Relaxed structures from a DFT study of interstitial Cu at the perfect screw dislocation in Ge (Fd-3m)

They can include metastable forms and reference structures, such as a clean host or a free molecule. Learned potentials proposed many of the starting structures, and made any amorphous part.

The defect in the dipole's cell (CuGe576, net moment 1 μB), relaxed in r2SCAN:
577
Lattice="21.2816 -19.7002 2.0054 20.7081 19.7002 -2.014 0 0 16.0607" pbc="T T T"
Ge 30.173 10.253 -1.001
Ge 27.838 9.485 -0.771
Ge 13.868 6.905 -0.665
Ge 13.872 9.365 -0.733
Ge 25.521 6.198 -0.56
Ge 16.19 10.205 -0.587
Ge 23.177 10.286 -0.566
Ge 16.189 12.666 -0.552
Ge 25.489 13.591 -0.605
Ge 18.556 6.137 -0.49
Ge 20.87 6.983 -0.479
Ge 20.859 9.442 -0.524
Ge 23.169 12.747 -0.513
Ge 18.504 13.507 -0.473
Ge 18.588 3.68 -0.343
Ge 18.478 15.966 -0.335
Ge 20.783 16.822 -0.311
Ge 14.191 -0.474 0.049
Ge 16.448 0.379 -0.033
Ge 40.799 0.402 0.018
Ge 20.714 19.277 -0.048
Ge 5.84 0.472 0.088
Ge 30.058 0.592 0.063
Ge 25.748 -3.66 0.398
Ge 14.116 -2.938 0.373
Ge 5.715 2.921 0.375
Ge 36.059 3.614 0.408
Ge 28.065 -2.812 0.537
Ge 33.74 2.741 0.539
Ge 8.047 3.671 0.628
Ge 11.827 -6.295 0.748
Ge 11.837 -3.875 0.669
Ge 8.047 6.151 0.73
Ge 30.455 -6.976 0.859
Ge 31.353 6.967 0.881
Ge 10.36 9.422 1.002
Ge 31.359 9.429 0.954
Ge 9.473 -6.986 1.086
Ge 10.361 6.955 1.086
Ge 32.776 -6.199 1.198
Ge 29 6.265 1.209
Ge 12.696 10.197 1.227
Ge 32.768 -3.722 1.278
Ge 28.989 3.838 1.266
Ge 26.677 10.291 1.288
Ge 26.676 12.759 1.35
Ge 7.066 -2.775 1.44
Ge 12.753 2.799 1.402
Ge 15.052 6.107 1.392
Ge 17.364 9.402 1.438
Ge 24.351 9.472 1.424
Ge 15.013 13.484 1.441
Ge 15.072 3.645 1.547
Ge 22.043 6.168 1.537
Ge 17.372 6.942 1.489
Ge 24.358 7.012 1.459
Ge 19.681 10.243 1.483
Ge 19.671 12.702 1.528
Ge 21.984 13.546 1.519
Ge 4.751 -3.642 1.565
Ge 35.094 -2.953 1.588
Ge 26.707 2.919 1.586
Cu 31.381 -0.66 1.651
Ge 10.755 -0.567 1.674
Ge 19.762 2.857 1.701
Ge 22.068 3.708 1.677
Ge 21.951 16.003 1.665
Ge 34.92 -0.51 1.936
Ge 26.654 0.458 1.923
Ge 17.54 -0.454 2.037
Ge 24.39 -0.398 1.995
Ge 2.289 0.44 1.992
Ge 12.972 0.371 1.963
Ge 19.84 0.403 1.984
Ge 37.26 0.367 2.007
Ge 6.976 -0.34 2.117
Ge 20.036 -16.842 2.282
Ge 22.343 -15.985 2.301
Ge 22.239 -3.699 2.301
Ge 17.596 -2.911 2.277
Ge 24.546 -2.846 2.343
Ge 22.321 -13.526 2.435
Ge 19.955 -7.002 2.438
Ge 22.27 -6.157 2.447
Ge 15.288 -3.756 2.383
Ge 37.243 2.819 2.367
Ge 4.545 3.743 2.388
Ge 17.652 -12.77 2.48
Ge 24.636 -12.684 2.51
Ge 17.646 -10.307 2.53
Ge 24.636 -10.222 2.542
Ge 19.965 -9.463 2.484
Ge 15.301 -6.213 2.524
Ge 15.329 -13.614 2.573
Ge 26.96 -6.914 2.612
Ge 10.626 -2.893 2.615
Ge 12.986 -9.498 2.738
Ge 26.953 -9.375 2.679
Ge 12.988 -7.047 2.743
Ge 29.318 -3.624 2.657
Ge 32.546 3.629 2.673
Ge 29.296 -6.105 2.799
Ge 9.201 3.007 2.761
Ge 32.543 6.102 2.809
Ge 9.104 0.598 3.049
Ge 30.177 10.262 3.02
Ge 33.98 -7.048 3.219
Ge 8.3 -6.13 3.165
Ge 31.595 -2.704 3.226
Ge 30.073 0.585 3.205
Ge 30.189 3.004 3.198
Ge 11.55 6.116 3.165
Ge 8.316 -3.655 3.285
Ge 11.552 3.644 3.312
Ge 27.849 7.01 3.283
Ge 13.867 9.398 3.285
Ge 27.847 9.474 3.271
Ge 13.874 6.932 3.356
Ge 16.191 10.215 3.428
Ge 23.173 10.278 3.447
Ge 25.484 13.579 3.397
Ge 18.547 6.13 3.522
Ge 25.525 6.198 3.463
Ge 20.863 6.976 3.532
Ge 20.855 9.435 3.488
Ge 16.183 12.674 3.461
Ge 23.166 12.738 3.498
Ge 18.498 13.516 3.542
Ge 36.284 -3.756 3.593
Ge 3.546 -2.837 3.633
Ge 16.264 2.818 3.615
Ge 25.544 3.74 3.593
Ge 38.591 -2.912 3.695
Ge 23.238 2.891 3.706
Ge 18.577 3.67 3.667
Ge 18.474 15.976 3.683
Ge 20.779 16.827 3.709
Ge 38.52 -0.455 3.948
Ge 27.921 -0.374 3.914
Ge 3.38 -0.392 3.987
Ge 21.008 -0.423 4.02
Ge 16.308 0.371 3.988
Ge 23.293 0.436 3.99
Ge 40.826 0.403 3.995
Ge 20.695 19.281 3.99
Ge 13.989 -0.49 4.099
Ge 33.918 0.371 4.093
Ge 5.638 0.46 4.067
Ge 23.521 -16.807 4.279
Ge 18.853 -16.033 4.324
Ge 18.765 -3.733 4.301
Ge 21.071 -2.878 4.276
Ge 18.79 -6.191 4.439
Ge 25.744 -3.652 4.418
Ge 14.113 -2.939 4.387
Ge 5.713 2.923 4.391
Ge 36.062 3.647 4.441
Ge 18.829 -13.571 4.465
Ge 25.81 -13.5 4.519
Ge 21.147 -12.724 4.453
Ge 21.139 -10.263 4.494
Ge 23.459 -9.42 4.534
Ge 16.475 -7.031 4.518
Ge 23.452 -6.959 4.481
Ge 28.065 -2.805 4.535
Ge 14.163 -12.792 4.631
Ge 16.478 -9.492 4.554
Ge 25.772 -6.116 4.576
Ge 11.78 -3.689 4.644
Ge 31.706 -0.516 4.608
Ge 33.742 2.805 4.598
Ge 28.131 -12.681 4.691
Ge 14.163 -10.335 4.695
Ge 28.133 -10.222 4.703
Ge 11.782 -6.168 4.75
Ge 7.992 3.862 4.683
Ge 8.003 6.282 4.759
Ge 30.472 -6.965 4.874
Ge 31.36 6.944 4.89
Ge 30.462 -9.431 4.954
Ge 10.365 9.437 5.014
Ge 31.357 9.413 4.964
Ge 9.467 -6.97 5.112
Ge 10.357 6.974 5.092
Ge 32.817 -6.23 5.188
Ge 32.826 -3.785 5.209
Ge 29.043 6.147 5.245
Ge 29.044 3.665 5.349
Ge 12.692 10.226 5.257
Ge 26.661 10.312 5.297
Ge 7.074 -2.816 5.421
Ge 12.764 2.76 5.448
Ge 15.051 6.091 5.403
Ge 24.345 9.471 5.439
Ge 26.659 12.769 5.366
Ge 22.035 6.171 5.55
Ge 17.37 6.936 5.504
Ge 24.349 7.011 5.474
Ge 17.364 9.399 5.45
Ge 19.683 10.242 5.495
Ge 19.674 12.704 5.538
Ge 15.017 13.489 5.463
Ge 21.991 13.551 5.53
Ge 4.756 -3.661 5.566
Ge 35.118 -2.92 5.602
Ge 26.712 2.916 5.609
Ge 15.08 3.623 5.565
Ge 9.071 0.552 5.689
Ge 19.754 2.858 5.711
Ge 22.061 3.712 5.687
Ge 21.962 16.011 5.676
Ge 26.81 0.468 5.933
Ge 17.537 -0.458 5.999
Ge 35.191 -0.463 5.974
Ge 6.856 -0.387 5.981
Ge 24.498 -0.393 6.016
Ge 19.82 0.402 5.968
Ge 37.448 0.383 6.029
Ge 12.852 0.326 6.127
Ge 2.288 0.438 6.056
Ge 20.043 -16.844 6.289
Ge 22.35 -15.994 6.309
Ge 22.247 -3.691 6.32
Ge 17.587 -2.912 6.282
Ge 22.327 -13.534 6.447
Ge 15.283 -3.761 6.401
Ge 24.56 -2.841 6.369
Ge 37.279 2.827 6.372
Ge 4.541 3.74 6.4
Ge 17.658 -12.755 6.499
Ge 24.643 -12.691 6.524
Ge 17.651 -10.295 6.547
Ge 19.969 -9.454 6.502
Ge 19.96 -6.995 6.457
Ge 15.301 -6.219 6.53
Ge 22.276 -6.15 6.464
Ge 15.339 -13.593 6.604
Ge 24.635 -10.232 6.556
Ge 26.955 -6.95 6.623
Ge 9.201 2.876 6.628
Ge 12.979 -9.499 6.722
Ge 26.961 -9.416 6.688
Ge 12.979 -7.038 6.706
Ge 29.283 -3.658 6.674
Ge 32.509 3.631 6.73
Ge 29.281 -6.129 6.813
Ge 10.627 -3.021 6.777
Ge 32.526 6.107 6.84
Ge 30.174 10.251 7.028
Ge 10.724 -0.611 7.062
Ge 8.279 -6.127 7.189
Ge 31.644 -3.028 7.206
Ge 31.782 -0.604 7.173
Ge 11.529 6.112 7.17
Ge 33.973 -7.011 7.26
Ge 8.276 -3.657 7.332
Ge 11.512 3.637 7.293
Ge 27.834 7.029 7.251
Ge 13.87 9.369 7.286
Ge 27.838 9.48 7.255
Ge 30.198 2.863 7.384
Ge 13.866 6.909 7.359
Ge 16.189 10.206 7.441
Ge 25.487 13.593 7.421
Ge 18.554 6.138 7.538
Ge 25.522 6.194 7.47
Ge 20.868 6.983 7.549
Ge 20.858 9.443 7.505
Ge 23.176 10.287 7.462
Ge 16.189 12.666 7.474
Ge 23.167 12.749 7.515
Ge 36.288 -3.755 7.601
Ge 3.566 -2.839 7.638
Ge 16.282 2.825 7.639
Ge 25.536 3.736 7.613
Ge 18.503 13.508 7.556
Ge 38.592 -2.908 7.721
Ge 23.228 2.891 7.714
Ge 18.587 3.681 7.685
Ge 18.481 15.966 7.697
Ge 20.786 16.823 7.721
Ge 38.551 -0.456 8.014
Ge 3.517 -0.391 8.01
Ge 20.975 -0.423 8.012
Ge 27.858 -0.392 8.049
Ge 33.911 0.328 7.979
Ge 16.447 0.379 7.994
Ge 23.272 0.435 7.965
Ge 40.826 0.407 8.039
Ge 20.72 19.278 7.986
Ge 14.189 -0.475 8.077
Ge 5.836 0.472 8.117
Ge 23.515 -16.805 8.303
Ge 18.874 -16.018 8.335
Ge 18.756 -3.727 8.313
Ge 21.062 -2.877 8.287
Ge 25.751 -3.666 8.436
Ge 14.115 -2.938 8.403
Ge 30.062 0.561 8.4
Ge 5.714 2.92 8.404
Ge 36.08 3.633 8.443
Ge 18.843 -13.561 8.477
Ge 25.811 -13.501 8.544
Ge 21.156 -12.719 8.463
Ge 21.145 -10.261 8.506
Ge 23.462 -9.42 8.547
Ge 16.466 -7.03 8.535
Ge 23.453 -6.961 8.496
Ge 18.781 -6.187 8.453
Ge 16.474 -9.49 8.571
Ge 25.773 -6.127 8.587
Ge 28.07 -2.822 8.579
Ge 33.769 2.767 8.58
Ge 14.149 -12.776 8.652
Ge 14.146 -10.307 8.709
Ge 11.836 -3.876 8.698
Ge 8.047 3.669 8.658
Ge 28.124 -12.666 8.759
Ge 28.128 -10.212 8.75
Ge 11.827 -6.296 8.778
Ge 8.046 6.148 8.759
Ge 30.468 -6.973 8.891
Ge 31.35 6.973 8.913
Ge 30.464 -9.44 8.974
Ge 10.361 9.417 9.033
Ge 31.359 9.434 8.985
Ge 9.473 -6.988 9.115
Ge 10.361 6.95 9.116
Ge 32.793 -6.197 9.242
Ge 28.996 6.282 9.246
Ge 32.803 -3.732 9.318
Ge 28.987 3.861 9.321
Ge 12.701 10.18 9.257
Ge 26.675 10.297 9.311
Ge 12.753 2.799 9.431
Ge 15.051 6.107 9.418
Ge 26.674 12.763 9.375
Ge 7.064 -2.775 9.47
Ge 17.371 6.942 9.518
Ge 24.356 7.013 9.487
Ge 17.363 9.401 9.466
Ge 24.35 9.473 9.452
Ge 19.68 10.243 9.512
Ge 15.019 13.474 9.474
Ge 21.983 13.546 9.549
Ge 4.749 -3.64 9.594
Ge 35.122 -2.943 9.621
Ge 26.709 2.919 9.623
Ge 15.071 3.646 9.574
Ge 22.04 6.169 9.565
Ge 19.67 12.701 9.558
Ge 10.754 -0.567 9.703
Ge 19.759 2.858 9.729
Ge 22.065 3.71 9.706
Ge 21.951 16.004 9.698
Ge 35.065 -0.493 9.963
Ge 24.375 -0.398 10.029
Ge 2.292 0.439 10.025
Ge 12.971 0.371 9.992
Ge 19.834 0.404 10.012
Ge 37.358 0.377 10.042
Ge 26.634 0.455 9.958
Ge 17.536 -0.454 10.065
Ge 6.972 -0.341 10.147
Ge 20.044 -16.838 10.309
Ge 22.349 -15.983 10.329
Ge 22.237 -3.699 10.331
Ge 17.594 -2.911 10.306
Ge 15.287 -3.755 10.413
Ge 24.542 -2.844 10.373
Ge 37.269 2.827 10.394
Ge 4.544 3.74 10.419
Ge 22.323 -13.524 10.464
Ge 17.661 -12.761 10.511
Ge 24.637 -12.685 10.54
Ge 19.968 -9.459 10.514
Ge 19.956 -7 10.468
Ge 22.27 -6.156 10.476
Ge 15.342 -13.601 10.607
Ge 17.65 -10.301 10.56
Ge 24.635 -10.224 10.572
Ge 26.956 -6.923 10.644
Ge 15.301 -6.212 10.554
Ge 10.626 -2.892 10.644
Ge 26.952 -9.381 10.71
Ge 29.31 -3.654 10.707
Ge 32.551 3.651 10.704
Ge 12.986 -9.496 10.768
Ge 12.989 -7.045 10.773
Ge 29.294 -6.128 10.832
Ge 9.2 3.006 10.792
Ge 32.547 6.119 10.841
Ge 30.07 0.617 10.993
Ge 30.176 10.269 11.049
Ge 9.102 0.596 11.078
Ge 8.3 -6.129 11.194
Ge 30.197 3.026 11.25
Ge 11.55 6.112 11.196
Ge 33.992 -7.072 11.251
Ge 8.316 -3.654 11.314
Ge 31.637 -2.918 11.323
Ge 11.552 3.642 11.342
Ge 27.837 7.039 11.307
Ge 13.87 9.387 11.318
Ge 27.841 9.493 11.298
Ge 13.876 6.924 11.387
Ge 25.485 13.578 11.426
Ge 25.522 6.204 11.491
Ge 20.855 9.435 11.518
Ge 16.193 10.209 11.46
Ge 23.173 10.278 11.476
Ge 16.186 12.668 11.495
Ge 23.166 12.738 11.527
Ge 36.29 -3.769 11.622
Ge 16.263 2.819 11.644
Ge 25.537 3.746 11.62
Ge 18.546 6.131 11.552
Ge 20.863 6.976 11.562
Ge 18.499 13.513 11.576
Ge 38.594 -2.915 11.73
Ge 3.546 -2.837 11.665
Ge 23.233 2.895 11.736
Ge 18.575 3.671 11.697
Ge 18.472 15.973 11.72
Ge 20.777 16.825 11.744
Ge 27.957 -0.338 11.924
Ge 38.552 -0.459 11.998
Ge 3.378 -0.393 12.022
Ge 20.998 -0.421 12.049
Ge 16.308 0.372 12.018
Ge 23.278 0.441 12.018
Ge 40.847 0.401 12.04
Ge 20.696 19.278 12.037
Ge 13.989 -0.489 12.129
Ge 34.004 0.379 12.062
Ge 5.636 0.458 12.101
Ge 31.796 -0.593 12.207
Ge 23.521 -16.808 12.31
Ge 18.763 -3.731 12.331
Ge 21.068 -2.877 12.305
Ge 18.871 -16.024 12.355
Ge 25.744 -3.641 12.445
Ge 14.113 -2.937 12.418
Ge 5.712 2.922 12.423
Ge 18.838 -13.564 12.496
Ge 21.154 -12.719 12.484
Ge 21.143 -10.258 12.524
Ge 16.476 -7.028 12.549
Ge 23.453 -6.954 12.51
Ge 18.79 -6.189 12.469
Ge 36.079 3.649 12.465
Ge 25.807 -13.503 12.55
Ge 16.481 -9.487 12.584
Ge 23.462 -9.416 12.564
Ge 25.773 -6.109 12.604
Ge 28.062 -2.78 12.559
Ge 33.762 2.807 12.607
Ge 14.169 -12.783 12.661
Ge 28.128 -12.689 12.722
Ge 14.166 -10.328 12.726
Ge 28.128 -10.232 12.734
Ge 11.78 -3.686 12.675
Ge 7.991 3.859 12.714
Ge 11.782 -6.165 12.78
Ge 8.001 6.278 12.791
Ge 30.465 -6.99 12.908
Ge 31.357 6.959 12.917
Ge 30.457 -9.45 12.986
Ge 10.363 9.428 13.049
Ge 31.358 9.424 12.994
Ge 9.467 -6.965 13.141
Ge 10.356 6.967 13.124
Ge 32.823 -6.308 13.232
Ge 32.832 -3.889 13.288
Ge 29.027 3.721 13.348
Ge 29.031 6.186 13.263
Ge 12.695 10.201 13.296
Ge 26.659 10.317 13.331
Ge 15.051 6.089 13.438
Ge 26.658 12.772 13.398
Ge 7.075 -2.816 13.452
Ge 12.764 2.76 13.48
Ge 17.371 6.935 13.537
Ge 24.347 7.013 13.504
Ge 17.365 9.397 13.483
Ge 24.344 9.473 13.47
Ge 19.684 10.24 13.527
Ge 15.016 13.479 13.497
Ge 4.757 -3.662 13.596
Ge 35.106 -2.952 13.625
Ge 26.709 2.927 13.632
Ge 15.081 3.622 13.598
Ge 22.034 6.172 13.581
Ge 19.677 12.701 13.571
Ge 21.993 13.548 13.562
Ge 9.072 0.551 13.72
Ge 19.753 2.858 13.741
Ge 22.058 3.714 13.718
Ge 21.963 16.009 13.708
Ge 26.805 0.478 13.933
Ge 17.536 -0.456 14.031
Ge 35.165 -0.496 14.001
Ge 6.857 -0.388 14.013
Ge 24.493 -0.386 14.033
Ge 19.819 0.403 14.001
Ge 2.288 0.436 14.097
Ge 37.427 0.368 14.059
Ge 12.854 0.325 14.159
Ge 20.048 -16.844 14.323
Ge 22.353 -15.994 14.342
Ge 22.246 -3.689 14.348
Ge 17.588 -2.91 14.313
Ge 15.283 -3.759 14.431
Ge 24.556 -2.834 14.395
Ge 37.274 2.815 14.403
Ge 4.54 3.739 14.432
Ge 22.328 -13.535 14.479
Ge 17.662 -12.753 14.528
Ge 19.971 -9.452 14.532
Ge 19.961 -6.993 14.488
Ge 22.277 -6.148 14.494
Ge 15.344 -13.591 14.631
Ge 24.642 -12.692 14.555
Ge 17.653 -10.293 14.577
Ge 24.632 -10.234 14.587
Ge 15.302 -6.217 14.56
Ge 26.957 -9.42 14.718
Ge 12.98 -7.033 14.736
Ge 26.947 -6.955 14.651
Ge 29.259 -3.671 14.689
Ge 9.202 2.875 14.66
Ge 32.532 3.651 14.738
Ge 12.98 -9.492 14.751
Ge 29.27 -6.141 14.839
Ge 10.628 -3.02 14.808
Ge 31.689 -0.64 14.826
Ge 32.532 6.123 14.861
Ge 10.725 -0.611 15.094
Ge 8.279 -6.126 15.22
Ge 31.614 -3.046 15.203
Ge 11.529 6.11 15.203
Ge 33.981 -7.045 15.304
Ge 30.209 2.926 15.34
Ge 11.512 3.636 15.326
Ge 27.833 7.036 15.284
Ge 8.278 -3.657 15.363
Ge 36.274 -3.763 15.634
Ge 25.534 3.74 15.638
Ge 3.568 -2.841 15.67
Ge 16.283 2.825 15.672
Ge 23.227 2.893 15.743
Ge 38.578 -2.912 15.754
Ge 33.768 0.291 15.946
Ge 3.522 -0.393 16.044
Ge 20.979 -0.421 16.044
Ge 23.279 0.436 15.993
Ge 38.511 -0.46 16.058
Ge 27.846 -0.384 16.052
Ge 23.514 -16.806 16.338
Ge 18.758 -3.725 16.343
Ge 21.064 -2.876 16.318
Ge 18.87 -16.024 16.366
Ge 18.839 -13.566 16.508
Ge 21.154 -12.721 16.494
Ge 21.144 -10.263 16.537
Ge 23.452 -6.96 16.526
Ge 18.783 -6.185 16.484
Ge 25.809 -13.503 16.575
Ge 16.476 -9.487 16.601
Ge 23.461 -9.42 16.578
Ge 16.468 -7.028 16.565
Ge 25.772 -6.123 16.616
Ge 14.154 -12.768 16.678
Ge 14.149 -10.302 16.738
Ge 28.122 -12.667 16.79
Ge 28.124 -10.214 16.78
Ge 30.459 -9.442 17.004
